Relaxed structures from a DFT study of the etch step (*O)3Si(NH2) + HF(g) → (*O)2SiF(NH2) + *OH (HF breaking the Si-O back bond) on α-cristobalite SiO2(101) with 4.9 single silanols per nm²

They can include metastable forms, forms that only their symmetry keeps from distorting, and reference structures, such as a clean host or a free molecule. Many lattices were held, and may come from another functional. Learned potentials proposed many of the starting structures, and made any amorphous part.

A slab (1 F, 18 H, 1 N, 63 O and 32 Si atoms), relaxed in r2SCAN+rVV10 with the first 40 atoms held:
115
Lattice="12.8567 0 0 -2.0524 12.6918 0 0 0 22.5" pbc="T T F"
H 7.08 2.814 6
H 3.353 5.987 6
H -0.375 9.16 6
H 8.755 12.333 6
H 1.73 0.184 6.474
H 10.859 3.357 6.474
H 7.132 6.53 6.474
H 3.405 9.703 6.474
O 5.86 1.102 7.332
O 2.133 4.275 7.332
O 11.262 7.448 7.332
O 7.535 10.621 7.332
Si 6.589 2.542 7.355
Si 2.862 5.715 7.355
Si -0.866 8.888 7.355
Si 8.264 12.061 7.355
Si 2.254 0.295 7.843
O 9.267 0.518 7.774
Si 11.383 3.467 7.843
O 5.539 3.691 7.774
Si 7.656 6.64 7.843
O 1.812 6.864 7.774
Si 3.929 9.813 7.843
O 10.941 10.037 7.774
O 0 2.816 7.898
O 9.129 5.989 7.898
O 5.402 9.162 7.898
O 1.675 12.335 7.898
Si 5.232 0.017 8.345
O 2.383 1.84 8.29
Si 1.505 3.19 8.345
O 11.512 5.013 8.29
Si 10.634 6.363 8.345
O 7.785 8.186 8.29
Si 6.907 9.536 8.345
O 4.058 11.358 8.29
O 7.806 2.577 8.414
O 4.078 5.75 8.414
O 0.351 8.923 8.414
O 9.481 12.096 8.414
Si 5.383 4.895 8.845
Si 9.102 1.715 8.854
O 10.406 2.672 8.863
O 6.682 5.849 8.864
Si 1.65 8.068 8.857
O 2.957 9.017 8.867
Si 10.776 11.24 8.85
O -0.771 12.188 8.868
O 5.276 0.649 9.824
O 1.544 3.788 9.849
O 10.674 7.018 9.817
O 6.902 10.183 9.823
O 5.214 4.306 10.341
O 10.532 10.686 10.347
O 8.899 1.139 10.351
O 1.447 7.521 10.366
O 0.029 2.139 11.247
O 9.133 5.43 11.222
O 5.654 8.337 11.229
Si 4.603 0.418 11.26
Si 0.867 3.526 11.288
Si 9.996 6.801 11.257
Si 6.257 9.848 11.262
O 1.838 11.663 11.315
O 3.494 1.581 11.499
O -0.121 4.758 11.617
O 9.017 8.03 11.596
O 5.074 10.911 11.57
Si 9.396 1.43 11.861
Si 5.694 4.467 11.875
Si 1.945 7.697 11.901
Si 11.062 10.869 11.865
O -0.318 10.239 11.98
O 10.818 0.717 12.138
O 9.639 3.015 12.098
O 7.175 3.856 12.135
O 3.43 7.087 12.064
Si 8.718 4.32 12.326
O -1.672 12.43 12.288
O 5.718 0.611 12.399
Si 12.366 1.096 12.38
O 5.773 5.995 12.355
O 11.163 6.753 12.378
Si 4.983 7.404 12.376
O 2.029 9.246 12.358
O 7.428 9.982 12.376
Si 1.197 10.628 12.395
H 4.602 10.739 12.395
O 1.998 3.47 12.459
Si 3.368 2.646 12.716
Si -0.372 5.893 12.745
O 4.65 3.633 12.787
O 0.91 6.873 12.841
Si 8.747 9.133 12.753
O 8.305 0.887 12.912
O 10.034 10.111 12.858
Si 6.845 0.631 13.536
O 12.553 1.792 13.848
O 8.939 4.923 13.825
O 5.098 8.127 13.82
O 1.305 11.258 13.884
H 1.099 12.193 14.006
O 3.27 1.852 14.14
H 9.858 4.924 14.135
O -0.752 5.176 14.162
H 5.984 8.293 14.168
O 8.393 8.408 14.166
F 4.835 11.906 14.248
H 0.521 1.601 14.308
H -0.375 4.303 14.322
H 8.804 7.559 14.358
H 6.377 2.712 14.505
H 4.14 1.763 14.579
N 6.319 1.727 14.739
H 6.696 1.588 15.669

A slab (1 F, 18 H, 1 N, 63 O and 32 Si atoms), relaxed in r2SCAN+rVV10 with the first 40 atoms held:
115
Lattice="12.8567 0 0 -2.0524 12.6918 0 0 0 22.5" pbc="T T F"
H 7.08 2.814 6
H 3.353 5.987 6
H -0.375 9.16 6
H 8.755 12.333 6
H 1.73 0.184 6.474
H 10.859 3.357 6.474
H 7.132 6.53 6.474
H 3.405 9.703 6.474
O 5.86 1.102 7.332
O 2.133 4.275 7.332
O 11.262 7.448 7.332
O 7.535 10.621 7.332
Si 6.589 2.542 7.355
Si 2.862 5.715 7.355
Si -0.866 8.888 7.355
Si 8.264 12.061 7.355
Si 2.254 0.294 7.843
O 9.266 0.518 7.774
Si 11.383 3.467 7.843
O 5.539 3.691 7.774
Si 7.656 6.64 7.843
O 1.812 6.864 7.774
Si 3.929 9.813 7.843
O 10.942 10.037 7.774
O 0 2.816 7.898
O 9.129 5.989 7.898
O 5.402 9.162 7.898
O 1.675 12.335 7.898
Si 5.232 0.017 8.345
O 2.383 1.84 8.29
Si 1.505 3.19 8.345
O 11.512 5.013 8.29
Si 10.634 6.363 8.345
O 7.785 8.186 8.29
Si 6.907 9.536 8.345
O 4.058 11.358 8.29
O 7.806 2.577 8.414
O 4.078 5.75 8.414
O 0.351 8.923 8.414
O 9.48 12.096 8.414
Si 5.379 4.895 8.845
Si 9.101 1.716 8.855
O 10.406 2.67 8.871
O 6.68 5.852 8.864
Si 1.652 8.064 8.854
O 2.952 9.024 8.864
Si 10.78 11.238 8.857
O -0.774 12.195 8.864
O 5.26 0.644 9.836
O 1.527 3.843 9.821
O 10.661 7.037 9.811
O 6.964 10.15 9.828
O 5.212 4.309 10.342
O 8.882 1.125 10.362
O 1.482 7.473 10.35
O 10.603 10.681 10.366
H 5.389 12.035 10.926
O -0.03 2.256 11.214
Si 0.799 3.648 11.241
O 9.068 5.499 11.196
Si 9.921 6.875 11.229
Si 6.19 10.01 11.24
Si 4.501 0.52 11.255
O 5.373 8.617 11.314
O 1.665 11.802 11.307
O 5.123 11.22 11.369
O 3.457 1.745 11.461
O -0.215 4.872 11.532
O 8.929 8.106 11.532
O 8.107 3.162 11.844
Si 5.209 4.905 11.848
Si 8.921 1.771 11.861
O 4.35 6.264 11.882
Si 1.485 8.049 11.869
O 0.656 9.434 11.877
Si 10.628 11.242 11.892
O 9.799 12.626 11.962
Si 11.935 1.496 12.341
O 10.426 2.075 12.347
Si 8.207 4.705 12.314
O 5.595 0.664 12.421
O 1.913 3.63 12.418
O 6.69 5.25 12.396
O 11.045 6.819 12.392
Si 4.477 7.799 12.393
O 2.964 8.372 12.427
O 7.325 10.045 12.394
Si 0.769 10.967 12.376
O -0.735 11.56 12.415
Si 3.265 2.783 12.7
Si -0.486 5.947 12.716
Si 8.64 9.169 12.727
O 4.546 3.776 12.805
O 0.776 6.95 12.829
O 8.186 0.767 12.889
O 9.926 10.146 12.853
Si 6.716 0.59 13.563
O 12.537 1.824 13.817
O 8.851 4.926 13.788
H 9.807 4.834 13.912
O 5.093 7.932 13.878
O 1.383 11.124 13.867
H 0.598 1.593 14.009
H 6.045 8.034 14.007
H 2.295 10.852 14.015
O 3.031 2.019 14.109
O 12.001 5.171 14.098
O 8.275 8.389 14.106
H -0.386 4.356 14.314
F 4.656 11.873 14.281
H 6.121 2.687 14.435
H 8.793 7.619 14.362
H 3.813 1.654 14.55
N 6.255 1.729 14.737
H 6.704 1.713 15.642
